Relaxed surfaces of BiNbCl2O3 (C2/m)

Miller indices refer to the conventional cell with roughly a = 5.5 Å, b = 5.5 Å, c = 17.5 Å, beta = 90.6°. A slab's termination, or an adsorbate's site, needn't be the most stable one. Unless it was free, the lattice is the bulk crystal's, which may come from another functional.

A (001) slab (2 Bi, 4 Cl, 2 Nb and 6 O atoms), relaxed in r2SCAN+rVV10:
14
Lattice="3.7819 0 0 -0.0034 3.7819 0 0 0 30.3997" pbc="T T F"
Cl 0.849 2.93 7.254
Nb 0.862 2.917 9.524
O 0.765 1.097 9.923
O 2.683 3.016 9.923
Cl 0.797 2.982 12.545
Bi 2.69 1.091 13.907
O 0.8 1.09 15.2
O 2.689 2.981 15.2
Bi 0.798 2.981 16.493
Cl 2.691 1.09 17.855
O 0.806 1.055 20.477
O 2.724 2.975 20.477
Nb 2.627 1.154 20.876
Cl 2.639 1.141 23.146

A (001) slab (4 Bi, 8 Cl, 4 Nb and 12 O atoms), relaxed in r2SCAN+rVV10 with the first 16 atoms held:
28
Lattice="3.7819 0 0 -0.0034 3.7819 0 0 0 48.5226" pbc="T T F"
O 0.8 1.09 15.2
O 2.689 2.981 15.2
Bi 0.798 2.981 16.477
Cl 2.691 1.09 17.797
O 0.804 1.058 20.371
O 2.721 2.977 20.371
Nb 2.6 1.181 20.752
Cl 2.621 1.16 23.01
Cl 0.723 3.057 25.513
Nb 0.744 3.036 27.771
O 0.623 1.24 28.151
O 2.54 3.158 28.151
Cl 0.652 3.127 30.726
Bi 2.546 1.235 32.046
O 0.655 1.235 33.323
O 2.544 3.126 33.323
Cl 0.85 2.929 7.251
Nb 0.863 2.917 9.521
O 0.765 1.096 9.92
O 2.683 3.016 9.92
Cl 0.798 2.982 12.543
Bi 2.69 1.091 13.905
Bi 0.653 3.126 34.617
Cl 2.546 1.235 35.98
O 0.66 1.201 38.603
O 2.579 3.12 38.603
Nb 2.481 1.299 39.001
Cl 2.494 1.287 41.272
